Relaxed crystal structures

KMg3Ga8 (P3m1), relaxed in r2SCAN:
{"group": "P3m1", "cell": {"a": 5.478, "c": 9.138}, "sites": [["K", "1a", 0, 0, 0], ["Mg", "1a", 0, 0, 0.3746], ["Mg", "1b", "1/3", "2/3", 0.4951], ["Mg", "1b", "1/3", "2/3", 0.8445], ["Ga", "1c", "2/3", "1/3", 0.447], ["Ga", "1c", "2/3", "1/3", 0.924], ["Ga", "3d", 0.4968, 0.5032, 0.2033], ["Ga", "3d", 0.8388, 0.1612, 0.6753]]}

RbMg3Al8 (P3m1), relaxed in r2SCAN:
{"group": "P3m1", "cell": {"a": 5.332, "c": 11.784}, "sites": [["Rb", "1a", 0, 0, 0], ["Mg", "1a", 0, 0, 0.3765], ["Mg", "1b", "1/3", "2/3", 0.4779], ["Mg", "1b", "1/3", "2/3", 0.7497], ["Al", "1c", "2/3", "1/3", 0.4346], ["Al", "1c", "2/3", "1/3", 0.8071], ["Al", "3d", 0.4998, 0.5002, 0.2464], ["Al", "3d", 0.8361, 0.1639, 0.6201]]}

KMg3Ga8 (P3m1), no spin, relaxed in r2SCAN:
{"group": "P3m1", "cell": {"a": 5.277, "c": 11.166}, "sites": [["K", "1a", 0, 0, 0], ["Mg", "1a", 0, 0, 0.3608], ["Mg", "1b", "1/3", "2/3", 0.4755], ["Mg", "1b", "1/3", "2/3", 0.7641], ["Ga", "1c", "2/3", "1/3", 0.435], ["Ga", "1c", "2/3", "1/3", 0.8239], ["Ga", "3d", 0.4998, 0.5002, 0.2323], ["Ga", "3d", 0.8378, 0.1622, 0.6274]]}

LiMgGa4 (P-3m1), relaxed in r2SCAN:
{"group": "P-3m1", "cell": {"a": 5.513, "c": 8.172}, "sites": [["Li", "2d", "1/3", "2/3", 0.0605], ["Mg", "2d", "1/3", "2/3", 0.4293], ["Ga", "1a", 0, 0, 0], ["Ga", "1b", 0, 0, 0.5], ["Ga", "6i", 0.8244, 0.1756, 0.249]]}

NaMg3Al8 (P3m1), relaxed in r2SCAN:
{"group": "P3m1", "cell": {"a": 5.448, "c": 8.801}, "sites": [["Na", "1a", 0, 0, 0], ["Mg", "1a", 0, 0, 0.3721], ["Mg", "1b", "1/3", "2/3", 0.5013], ["Mg", "1b", "1/3", "2/3", 0.8676], ["Al", "1c", "2/3", "1/3", 0.4383], ["Al", "1c", "2/3", "1/3", 0.9365], ["Al", "3d", 0.4964, 0.5036, 0.1906], ["Al", "3d", 0.8369, 0.1631, 0.6829]]}

KMg3Al8 (P3m1), relaxed in r2SCAN:
{"group": "P3m1", "cell": {"a": 5.516, "c": 9.005}, "sites": [["K", "1a", 0, 0, 0], ["Mg", "1a", 0, 0, 0.3781], ["Mg", "1b", "1/3", "2/3", 0.5011], ["Mg", "1b", "1/3", "2/3", 0.8588], ["Al", "1c", "2/3", "1/3", 0.4436], ["Al", "1c", "2/3", "1/3", 0.9362], ["Al", "3d", 0.4967, 0.5033, 0.2008], ["Al", "3d", 0.8368, 0.1632, 0.6792]]}

LiMg3Ga8 (P3m1), relaxed in r2SCAN:
{"group": "P3m1", "cell": {"a": 5.589, "c": 8.09}, "sites": [["Li", "1a", 0, 0, 0], ["Mg", "1a", 0, 0, 0.3691], ["Mg", "1b", "1/3", "2/3", 0.5051], ["Mg", "1b", "1/3", "2/3", 0.8767], ["Ga", "1c", "2/3", "1/3", 0.4427], ["Ga", "1c", "2/3", "1/3", 0.9401], ["Ga", "3d", 0.4915, 0.5085, 0.1906], ["Ga", "3d", 0.8436, 0.1564, 0.6911]]}

NaMg3Ga8 (P3m1), relaxed in r2SCAN:
{"group": "P3m1", "cell": {"a": 5.488, "c": 8.618}, "sites": [["Na", "1a", 0, 0, 0], ["Mg", "1a", 0, 0, 0.369], ["Mg", "1b", "1/3", "2/3", 0.4984], ["Mg", "1b", "1/3", "2/3", 0.8675], ["Ga", "1c", "2/3", "1/3", 0.4389], ["Ga", "1c", "2/3", "1/3", 0.9356], ["Ga", "3d", 0.4938, 0.5062, 0.1896], ["Ga", "3d", 0.8399, 0.1601, 0.6816]]}
